Relaxed point defects in Hf3Ba6Sr6Sc6Te6Ag2Li4O24 (Immm)

Each is one defect in a periodic cell, named by the atoms that it adds and removes. Nearby atoms may have rearranged, and its site needn't be the most stable one. Unless it was free, the lattice is the bulk crystal's, which may come from another functional.

N in place of one O atom (Ag6Ba18Hf9Li12NO71Sc18Sr18Te18, charge +1), loosely relaxed in r2SCAN:
171
Lattice="0 -12.5796 0 -12.5838 0 0 -6.2919 -6.2898 -18.6923" pbc="T T T"
Hf -14.684 -18.861 -18.681
Hf -10.485 -18.855 -18.663
Hf -6.287 -18.848 -18.668
O -10.483 -16.765 -18.672
Hf -14.685 -14.672 -18.674
O -12.59 -14.686 -18.656
Hf -10.491 -14.672 -18.673
Hf -6.296 -14.67 -18.674
O -18.869 -12.573 -18.688
O -14.69 -12.578 -18.673
Hf -10.474 -10.463 -18.671
Hf -6.286 -10.479 -18.673
O -8.371 -10.473 -18.632
O -10.479 -8.364 -18.624
Ba -16.777 -16.759 -16.572
Ba -12.583 -16.759 -16.572
Ba -8.395 -16.759 -16.568
O -14.703 -14.68 -16.615
O -6.294 -14.663 -16.616
O -10.48 -14.646 -16.611
Ba -16.77 -12.572 -16.573
Ba -12.583 -12.57 -16.57
Ba -8.391 -12.565 -16.565
O -14.676 -10.478 -16.635
O -10.495 -10.501 -16.606
O -6.249 -10.478 -16.613
Ba -16.77 -8.389 -16.579
Ba -12.58 -8.386 -16.576
Ba -8.387 -8.386 -16.566
O -14.679 -6.285 -16.626
O -10.486 -6.26 -16.607
O -6.292 -6.28 -16.616
Sc -14.683 -14.666 -14.605
Sc -10.485 -14.661 -14.601
Sc -6.291 -14.663 -14.603
Sc -14.678 -10.481 -14.617
Sc -10.488 -10.486 -14.599
Sc -6.283 -10.483 -14.602
Sc -14.68 -6.283 -14.614
Sc -10.487 -6.279 -14.603
Sc -6.291 -6.284 -14.607
O -14.684 -16.764 -14.36
O -10.485 -16.759 -14.354
O -6.291 -16.763 -14.357
O -12.584 -14.666 -14.355
O -12.586 -10.482 -14.353
O -8.385 -10.482 -14.359
O -14.682 -8.382 -14.365
O -10.485 -8.383 -14.363
O -6.29 -8.383 -14.354
O -16.777 -6.283 -14.357
O -12.585 -6.282 -14.355
O -8.388 -6.283 -14.354
O -16.779 -14.666 -14.345
O -8.387 -14.667 -14.346
O -14.68 -12.573 -14.345
O -10.486 -12.575 -14.318
O -6.288 -12.574 -14.332
O -16.771 -10.482 -14.347
Sr -16.781 -16.763 -12.875
Sr -12.584 -16.764 -12.879
Sr -8.386 -16.763 -12.875
Sr -16.777 -8.382 -12.878
Sr -12.586 -8.38 -12.884
Sr -8.389 -8.384 -12.877
Sr -16.773 -12.577 -12.845
Sr -12.586 -12.576 -12.844
Sr -8.387 -12.578 -12.843
Te -14.676 -10.412 -11.164
Te -10.501 -10.424 -11.159
Te -6.294 -10.429 -11.159
Te -14.693 -6.281 -11.21
Te -10.488 -6.287 -11.202
Te -6.286 -6.287 -11.199
Te -14.678 -14.744 -11.148
Te -10.484 -14.744 -11.132
Te -6.291 -14.733 -11.132
Li -12.582 -14.616 -9.353
Li -4.183 -14.612 -9.361
Ag -14.66 -12.575 -9.394
Ag -10.509 -12.578 -9.384
Ag -6.292 -12.573 -9.353
Li -8.406 -10.564 -9.405
Li -12.593 -10.528 -9.358
Li -4.187 -10.539 -9.397
Li -6.305 -8.36 -9.385
Li -14.682 -8.329 -9.377
Li -10.527 -8.341 -9.383
Li -6.285 -4.238 -9.359
Li -8.39 -14.62 -9.346
Ag -12.59 -6.284 -9.337
Ag -8.394 -6.286 -9.315
Ag -4.197 -6.276 -9.329
Li -14.683 -4.238 -9.348
Li -10.478 -4.249 -9.344
Te -8.452 -8.514 -7.614
Te -4.194 -8.474 -7.6
Te -12.61 -8.443 -7.556
Te -12.563 -4.117 -7.554
Te -4.198 -4.111 -7.556
Te -12.583 -12.556 -7.48
Te -8.418 -12.569 -7.493
Te -4.169 -12.54 -7.504
Te -8.367 -4.131 -7.498
Sr -6.359 -6.475 -6.11
Sr -6.264 -14.568 -5.942
Sr -10.524 -6.335 -5.89
Sr -2.11 -6.249 -5.898
Sr -2.065 -2.049 -5.857
Sr -10.511 -10.481 -5.792
Sr -6.312 -10.483 -5.825
Sr -2.118 -10.451 -5.791
Sr -10.491 -2.076 -5.828
O -6.296 -12.546 -4.357
O -6.346 -8.429 -4.388
O -12.569 -6.271 -4.368
O -8.436 -6.295 -4.437
O -2.021 -4.166 -4.4
O -8.212 -2.207 -4.359
O -4.298 -2.079 -4.385
O -10.472 -12.619 -4.329
O -2.111 -12.593 -4.322
O -12.626 -10.462 -4.316
O -8.423 -10.5 -4.31
O -4.201 -10.463 -4.318
O -10.521 -8.387 -4.333
O -2.178 -8.253 -4.336
N -4.455 -6.135 -4.326
O -5.668 -5.163 -4.293
O -10.482 -4.17 -4.319
O -12.573 -2.085 -4.336
Sc -12.592 -12.575 -4.06
Sc -8.375 -12.582 -4.073
Sc -4.203 -12.553 -4.06
Sc -12.614 -8.351 -4.073
Sc -8.415 -8.383 -4.075
Sc -4.271 -8.363 -4.068
Sc -8.532 -4.258 -4.098
Sc -12.579 -4.185 -4.062
Sc -3.986 -4.067 -4.026
O -12.572 -12.571 -2.059
O -8.381 -12.605 -2.074
O -4.205 -12.588 -2.057
Ba -10.493 -10.472 -2.087
Ba -6.303 -10.474 -2.082
Ba -2.113 -10.461 -2.076
O -12.606 -8.356 -2.068
O -8.391 -8.364 -2.067
O -4.238 -8.42 -2.054
Ba -10.508 -6.318 -2.061
Ba -6.283 -6.335 -2.05
Ba -2.102 -6.292 -2.053
O -12.604 -4.193 -2.061
O -8.328 -4.233 -2.109
Ba -10.499 -2.071 -2.055
O -4.08 -4.049 -2.03
Ba -6.293 -2.051 -2.035
Ba -2.053 -2.039 -2.012
O -10.485 -12.574 -0.002
O -6.293 -12.58 -0.007
O -2.093 -12.569 -0.007
O -8.395 -10.481 -0.019
O -0.002 -10.472 0.001
O -10.493 -8.383 -0.015
O -2.101 -8.375 -0.008
O -4.189 -6.277 -0.032
O -10.473 -4.185 -0.04
Hf -8.378 -4.196 -0.008
O -6.279 -4.178 -0.015
O -12.575 -2.085 -0.007
O -8.389 -2.096 -0.023

N in place of one O atom (Ag6Ba18Hf9Li12NO71Sc18Sr18Te18, atomic moments summing to 0.4 μB), relaxed in r2SCAN:
171
Lattice="0 -12.5796 0 -12.5838 0 0 -6.2919 -6.2898 -18.6923" pbc="T T T"
Hf -6.292 -18.824 -18.683
Hf -6.292 -14.659 -18.686
O -14.69 -12.566 -18.689
O -10.479 -12.566 -18.687
O -16.78 -10.459 -18.676
O -8.388 -10.46 -18.676
Hf -6.292 -10.463 -18.675
O -12.584 -6.297 -18.652
O -6.293 -8.341 -18.573
Ba -16.654 -16.759 -16.66
Ba -8.513 -16.76 -16.661
Ba -12.584 -16.777 -16.605
O -14.657 -14.659 -16.628
O -10.511 -14.66 -16.628
O -6.292 -14.544 -16.628
Ba -16.769 -12.566 -16.616
Ba -12.584 -12.576 -16.602
Ba -8.4 -12.566 -16.615
O -14.671 -10.495 -16.619
O -10.497 -10.494 -16.619
O -6.292 -10.533 -16.604
Ba -16.785 -8.359 -16.57
Ba -12.584 -8.384 -16.596
Ba -8.383 -8.359 -16.569
O -14.717 -6.294 -16.619
O -10.452 -6.294 -16.619
N -6.294 -6.183 -16.549
O -6.291 -17.454 -15.714
Sc -14.676 -14.679 -14.623
Sc -10.49 -14.68 -14.622
Sc -6.292 -14.585 -14.625
Sc -14.681 -10.504 -14.616
Sc -10.487 -10.504 -14.616
Sc -6.292 -10.507 -14.598
Sc -14.687 -6.304 -14.603
Sc -10.481 -6.304 -14.602
O -14.655 -16.779 -14.36
O -10.511 -16.779 -14.359
O -16.802 -14.751 -14.351
O -8.364 -14.751 -14.351
O -14.677 -8.41 -14.356
O -10.491 -8.41 -14.355
Sc -6.292 -6.389 -14.425
O -12.584 -6.312 -14.362
O -12.584 -14.675 -14.349
O -14.696 -12.603 -14.324
O -10.472 -12.603 -14.326
O -6.292 -12.602 -14.279
O -16.774 -10.517 -14.336
O -12.584 -10.518 -14.341
O -8.394 -10.517 -14.336
O -6.292 -8.458 -14.328
O -16.755 -6.307 -14.214
O -8.412 -6.306 -14.213
Sr -12.584 -16.779 -12.882
Sr -12.585 -8.411 -12.883
Sr -16.674 -16.775 -12.791
Sr -8.493 -16.776 -12.79
Sr -16.762 -12.597 -12.823
Sr -12.583 -12.595 -12.844
Sr -8.405 -12.597 -12.824
Sr -16.743 -8.434 -12.835
Sr -8.424 -8.434 -12.834
Te -6.291 -14.763 -11.154
Te -14.656 -6.307 -11.177
Te -10.514 -6.307 -11.178
Te -6.289 -6.296 -11.206
Te -14.669 -14.742 -11.115
Te -10.497 -14.738 -11.116
Te -14.669 -10.438 -11.114
Te -10.498 -10.438 -11.116
Te -6.292 -10.44 -11.116
Ag -6.294 -12.62 -9.354
Li -12.583 -14.617 -9.316
Li -8.38 -14.62 -9.339
Li -4.204 -14.62 -9.339
Ag -14.686 -12.586 -9.326
Ag -10.486 -12.583 -9.325
Li -12.584 -10.546 -9.318
Li -8.388 -10.546 -9.327
Li -4.196 -10.546 -9.327
Li -14.673 -8.344 -9.321
Li -10.496 -8.344 -9.322
Li -6.291 -8.34 -9.329
Ag -12.583 -6.289 -9.278
Ag -8.389 -6.294 -9.338
Ag -4.194 -6.291 -9.333
Li -14.671 -4.254 -9.325
Li -10.498 -4.253 -9.327
Li -6.293 -4.251 -9.341
Te -8.391 -4.128 -7.553
Te -4.197 -4.126 -7.552
Te -12.586 -12.578 -7.456
Te -8.39 -12.577 -7.462
Te -4.199 -12.575 -7.461
Te -12.585 -8.455 -7.523
Te -8.393 -8.446 -7.545
Te -4.191 -8.447 -7.543
Te -12.585 -4.118 -7.528
Sr -10.485 -10.471 -5.792
Sr -6.293 -10.467 -5.804
Sr -2.101 -10.472 -5.791
Sr -10.49 -6.277 -5.836
Sr -6.293 -6.279 -5.847
Sr -2.095 -6.277 -5.836
Sr -10.483 -2.092 -5.798
Sr -6.293 -2.1 -5.808
Sr -2.102 -2.091 -5.797
O -6.293 -12.572 -4.356
O -8.389 -6.277 -4.363
O -4.195 -6.277 -4.364
O -10.481 -12.571 -4.315
O -2.104 -12.571 -4.314
O -12.584 -10.468 -4.312
O -8.388 -10.468 -4.321
O -4.198 -10.468 -4.321
O -10.487 -8.366 -4.337
O -6.292 -8.366 -4.34
O -2.098 -8.367 -4.336
O -12.584 -6.269 -4.335
O -10.488 -4.188 -4.332
O -6.293 -4.192 -4.332
O -2.097 -4.187 -4.331
O -12.584 -2.087 -4.336
O -8.387 -2.094 -4.324
O -4.198 -2.094 -4.324
Sc -12.584 -12.57 -4.069
Sc -8.381 -12.571 -4.076
Sc -4.205 -12.571 -4.076
Sc -12.584 -8.366 -4.073
Sc -8.39 -8.367 -4.082
Sc -4.195 -8.367 -4.082
Sc -12.584 -4.174 -4.065
Sc -8.393 -4.19 -4.072
Sc -4.193 -4.19 -4.072
O -12.584 -12.582 -2.075
O -8.337 -12.581 -2.073
O -4.248 -12.581 -2.073
Ba -10.491 -10.471 -2.101
Ba -6.293 -10.473 -2.102
Ba -2.094 -10.471 -2.101
O -12.584 -8.351 -2.07
O -8.391 -8.354 -2.076
O -4.194 -8.352 -2.076
Ba -10.496 -6.276 -2.098
Ba -6.292 -6.271 -2.109
Ba -2.089 -6.276 -2.098
O -8.393 -4.196 -2.065
O -4.192 -4.197 -2.065
O -12.583 -4.12 -2.052
Ba -10.488 -2.071 -2.088
Ba -6.293 -2.093 -2.103
Ba -2.097 -2.07 -2.088
O -10.467 -12.559 -0.083
O -2.118 -12.558 -0.084
Hf -8.385 -12.578 -0.011
Hf -4.199 -12.578 -0.011
O -8.351 -10.47 -0.024
O -4.234 -10.47 -0.024
O -12.584 -10.449 -0.039
O -10.479 -8.372 -0.003
Hf -8.38 -8.366 -0.017
Hf -4.204 -8.366 -0.017
O -2.105 -8.371 -0.003
O -6.292 -8.349 -0.018
O -12.584 -6.257 -0.045
Hf -8.39 -4.18 0.001
O -6.292 -4.183 -0.001
Hf -4.194 -4.18 0.001
O -8.385 -2.09 0.001
O -4.198 -2.091 0.002

N in place of one O atom (Ag12Ba36Hf18Li24NO143Sc36Sr36Te36, charge -1), relaxed in r2SCAN:
342
Lattice="12.5838 -12.5796 0 12.5838 12.5796 0 6.2919 -6.2898 18.6923" pbc="T T T"
Hf 12.581 -12.577 0
O 12.584 -10.481 0
Hf 8.394 -8.376 0
O 10.495 -8.406 0
Hf 12.587 -8.385 0
O 14.686 -8.394 0
O 8.453 -6.307 0
O 12.607 -6.296 0
O 16.784 -6.291 0
Hf 4.247 -4.196 0
N 6.292 -4.194 0
Hf 8.336 -4.196 0
O 10.544 -4.191 0
Hf 12.585 -4.196 0
O 14.699 -4.192 0
Hf 16.78 -4.196 0
O 18.876 -4.192 0
O 4.132 -2.081 -0.001
O 8.452 -2.08 0
O 12.607 -2.092 0
O 16.784 -2.097 0
O 20.968 -2.097 -0.001
O 2.089 0.019 0
Hf 4.19 -0.008 0
O 6.292 -0.011 0
Hf 8.394 -0.007 0
O 10.495 0.02 0
Hf 12.587 0.002 0
O 14.687 0.008 0
Hf 16.78 0.004 0
O 18.876 0 0
Hf 20.972 0.004 0
O 23.065 0.007 0
O 4.2 2.101 0
O 8.384 2.101 0
O 12.584 2.099 0
O 16.784 2.097 0
O 20.968 2.097 0
Hf 4.196 4.192 0
O 6.292 4.193 0
Hf 8.388 4.192 0
O 10.482 4.186 0
Hf 12.581 4.194 0
O 14.673 4.173 -0.001
Hf 16.774 4.203 0
O 18.876 4.205 0
O 8.384 6.288 0
O 12.561 6.284 0
O 16.715 6.273 0
Hf 8.388 8.384 0
O 10.469 8.387 0
Hf 12.583 8.384 0
O 14.625 8.388 0
O 12.561 10.488 0
Ba 10.487 -10.477 2.096
Ba 14.682 -10.485 2.096
O 8.392 -8.386 2.071
O 12.592 -8.379 2.071
O 16.78 -8.374 2.072
Ba 6.292 -6.26 2.079
Ba 10.484 -6.27 2.084
Ba 14.683 -6.288 2.101
Ba 18.876 -6.292 2.102
O 8.466 -4.204 2.086
O 12.614 -4.204 2.078
O 16.786 -4.204 2.073
O 20.966 -4.204 2.073
Ba 6.291 -2.129 2.073
Ba 10.484 -2.12 2.079
Ba 14.684 -2.101 2.094
Ba 18.876 -2.097 2.095
Ba 23.068 -2.101 2.094
O 4.192 0.01 2.068
O 8.392 0.01 2.068
O 12.592 0.003 2.068
O 16.781 -0.001 2.068
O 20.971 -0.002 2.068
O 25.159 0.002 2.067
Ba 6.292 2.091 2.095
Ba 10.487 2.095 2.096
Ba 14.681 2.103 2.096
Ba 18.876 2.107 2.095
O 8.387 4.205 2.072
O 12.575 4.201 2.071
O 16.776 4.194 2.071
Ba 10.485 6.292 2.1
Ba 14.684 6.31 2.084
O 12.555 8.376 2.077
O 16.701 8.376 2.086
Ba 14.684 10.46 2.079
Sc 12.584 -12.581 4.07
Sc 8.389 -8.376 4.077
Sc 12.585 -8.379 4.077
Sc 16.779 -8.383 4.079
Sc 8.402 -4.2 4.079
Sc 12.592 -4.2 4.083
Sc 16.781 -4.2 4.081
Sc 20.971 -4.2 4.081
Sc 4.195 -0.004 4.07
Sc 8.389 -0.004 4.07
Sc 12.585 -0.001 4.07
Sc 16.779 0.002 4.071
Sc 20.973 0.002 4.071
Sc 8.389 4.197 4.078
Sc 12.584 4.201 4.077
Sc 16.779 4.204 4.077
Sc 12.577 8.379 4.083
Sc 16.766 8.379 4.079
O 14.679 -12.577 4.332
O 12.584 -10.479 4.328
O 16.778 -10.479 4.329
O 10.489 -8.383 4.343
O 14.683 -8.382 4.343
O 18.876 -8.382 4.343
O 6.292 -4.2 4.324
O 18.876 -4.2 4.347
O 4.19 -2.1 4.334
O 8.394 -2.099 4.334
O 12.593 -2.099 4.332
O 16.781 -2.1 4.327
O 20.971 -2.1 4.327
O 25.159 -2.1 4.331
O 6.292 0.006 4.34
O 10.489 0.002 4.332
O 14.683 0.001 4.331
O 18.876 0.001 4.331
O 23.069 0.001 4.331
O 8.39 2.1 4.33
O 12.584 2.1 4.329
O 16.778 2.1 4.329
O 20.973 2.1 4.329
O 10.485 4.198 4.342
O 14.679 4.197 4.343
O 8.395 -6.291 4.37
O 12.593 -6.291 4.367
O 16.782 -6.291 4.363
O 20.971 -6.291 4.363
O 10.501 -4.2 4.359
O 14.689 -4.2 4.352
O 23.064 -4.2 4.352
O 18.876 4.193 4.352
O 12.575 6.288 4.367
O 16.773 6.288 4.37
O 14.668 8.379 4.359
Sr 10.486 -10.478 5.805
Sr 14.681 -10.48 5.806
Sr 6.293 -6.288 5.841
Sr 10.492 -6.292 5.847
Sr 18.877 -6.292 5.849
Sr 6.292 -2.103 5.799
Sr 10.492 -2.099 5.805
Sr 14.686 -2.099 5.808
Sr 18.876 -2.099 5.806
Sr 23.067 -2.098 5.808
Sr 6.292 2.099 5.808
Sr 10.486 2.1 5.805
Sr 14.682 2.102 5.805
Sr 18.876 2.102 5.808
Sr 10.483 6.287 5.85
Sr 14.677 6.288 5.847
Sr 14.677 10.481 5.805
Sr 14.686 -6.293 5.85
Te 12.582 -12.578 7.48
Te 16.778 -12.58 7.481
Te 8.39 -0.001 7.481
Te 12.586 0 7.48
Te 16.779 0.001 7.48
Te 20.972 0.001 7.48
Te 12.584 -8.453 7.558
Te 16.778 -8.452 7.559
Te 20.972 -8.452 7.558
Te 4.196 -4.125 7.558
Te 8.392 -4.126 7.559
Te 12.589 -4.126 7.56
Te 16.781 -4.126 7.559
Te 20.974 -4.125 7.559
Te 25.166 -4.125 7.56
Te 12.581 4.127 7.558
Te 16.776 4.129 7.558
Te 20.973 4.129 7.559
Li 16.778 -14.619 9.346
Li 12.584 -10.54 9.346
Li 16.78 -10.541 9.345
Li 10.486 -8.329 9.348
Li 14.681 -8.331 9.348
Li 18.876 -8.33 9.347
Li 23.07 -8.33 9.348
Ag 8.389 -6.288 9.334
Ag 12.585 -6.291 9.333
Ag 16.779 -6.29 9.333
Ag 20.974 -6.289 9.331
Li 10.488 -4.251 9.345
Li 14.683 -4.252 9.348
Li 18.877 -4.25 9.347
Li 6.293 -4.25 9.345
Li 23.07 -4.248 9.347
Li 8.388 -2.041 9.345
Li 12.584 -2.04 9.345
Li 16.778 -2.04 9.345
Li 20.972 -2.039 9.346
Li 25.166 -2.038 9.347
Li 8.391 2.038 9.344
Li 12.584 2.039 9.344
Li 16.778 2.042 9.344
Li 20.973 2.042 9.345
Li 14.68 4.251 9.347
Li 18.875 4.252 9.346
Ag 12.583 6.29 9.332
Ag 16.778 6.292 9.332
Li 14.681 8.331 9.346
Ag 14.681 -12.579 9.358
Ag 18.876 -12.582 9.36
Ag 10.487 -0.002 9.359
Ag 14.682 -0.001 9.361
Ag 18.875 -0.001 9.361
Ag 23.069 0.001 9.36
Te 10.487 -10.417 11.134
Te 14.683 -10.419 11.133
Te 18.881 -10.417 11.132
Te 6.292 -2.165 11.134
Te 10.486 -2.165 11.133
Te 14.68 -2.165 11.134
Te 18.873 -2.165 11.134
Te 23.067 -2.163 11.134
Te 27.263 -2.163 11.133
Te 10.489 2.161 11.133
Te 14.681 2.162 11.134
Te 18.873 2.164 11.132
Te 6.29 -6.287 11.212
Te 10.486 -6.289 11.211
Te 14.682 -6.29 11.212
Te 18.878 -6.289 11.212
Te 23.07 -6.288 11.212
Te 14.68 6.292 11.212
Sr 16.783 -12.581 12.845
Sr 20.976 -12.582 12.842
Sr 12.583 -0.001 12.844
Sr 16.774 -0.002 12.842
Sr 20.968 -0.001 12.845
Sr 16.778 -16.767 12.887
Sr 12.583 -12.576 12.851
Sr 12.584 -8.392 12.893
Sr 16.783 -8.388 12.888
Sr 20.977 -8.388 12.884
Sr 25.167 -8.388 12.886
Sr 8.389 -4.189 12.887
Sr 12.584 -4.19 12.884
Sr 16.778 -4.189 12.887
Sr 20.973 -4.188 12.887
Sr 25.167 -4.187 12.884
Sr 16.775 4.192 12.884
Sr 20.969 4.192 12.887
O 16.781 -14.671 14.349
O 14.686 -12.58 14.322
O 18.885 -12.58 14.325
O 16.792 -10.489 14.333
O 20.98 -10.489 14.34
O 8.391 -2.091 14.349
O 12.584 -2.091 14.349
O 16.777 -2.091 14.349
O 20.971 -2.092 14.349
O 25.167 -2.096 14.34
O 10.489 -0.001 14.329
O 14.678 0 14.329
O 18.867 -0.001 14.325
O 23.065 -0.001 14.322
O 12.584 2.091 14.345
O 16.771 2.091 14.34
O 20.959 2.091 14.332
O 12.584 -10.488 14.368
O 10.482 -8.388 14.358
O 14.686 -8.388 14.358
O 18.884 -8.389 14.361
O 23.073 -8.389 14.364
O 8.387 -6.287 14.36
O 12.584 -6.283 14.352
O 16.781 -6.287 14.361
O 20.975 -6.288 14.361
O 25.168 -6.288 14.361
O 6.292 -4.189 14.364
O 10.486 -4.188 14.363
O 14.682 -4.189 14.363
O 18.876 -4.189 14.364
O 23.07 -4.189 14.363
O 27.265 -4.189 14.363
O 14.678 4.191 14.364
O 18.867 4.191 14.361
O 16.776 6.291 14.361
Sc 14.68 -14.665 14.615
Sc 18.876 -14.668 14.615
Sc 14.693 -10.489 14.614
Sc 18.883 -10.489 14.61
Sc 23.072 -10.489 14.612
Sc 6.291 -6.29 14.622
Sc 10.487 -6.293 14.622
Sc 14.681 -6.293 14.623
Sc 18.876 -6.29 14.622
Sc 23.071 -6.287 14.621
Sc 27.264 -6.287 14.62
Sc 10.487 -2.092 14.613
Sc 14.68 -2.092 14.613
Sc 18.875 -2.088 14.615
Sc 23.071 -2.085 14.615
Sc 14.679 2.09 14.612
Sc 18.868 2.091 14.609
Sc 23.058 2.091 14.613
Ba 16.779 -16.766 16.596
O 14.684 -14.675 16.621
O 18.885 -14.668 16.621
Ba 16.776 -12.559 16.608
Ba 20.975 -12.578 16.592
Ba 12.584 -12.549 16.612
O 14.758 -10.494 16.606
O 18.906 -10.494 16.615
O 23.078 -10.494 16.619
Ba 12.583 -8.419 16.62
Ba 16.775 -8.409 16.614
Ba 20.975 -8.39 16.598
Ba 25.168 -8.386 16.597
O 10.484 -6.279 16.624
O 14.684 -6.279 16.625
O 18.885 -6.286 16.625
O 23.073 -6.29 16.624
O 27.263 -6.29 16.624
Ba 8.389 -4.194 16.596
Ba 12.584 -4.198 16.597
Ba 16.778 -4.194 16.597
Ba 20.973 -4.186 16.596
Ba 25.167 -4.183 16.597
O 10.489 -2.085 16.62
O 14.679 -2.085 16.62
O 18.867 -2.089 16.621
O 23.068 -2.095 16.621
Ba 12.584 -0.002 16.59
Ba 16.777 0.003 16.592
Ba 20.975 0.021 16.607
O 14.674 2.086 16.619
O 18.847 2.086 16.615
O 22.993 2.086 16.606
Ba 16.776 4.189 16.598
Ba 20.975 4.171 16.613
O 18.868 6.293 16.625
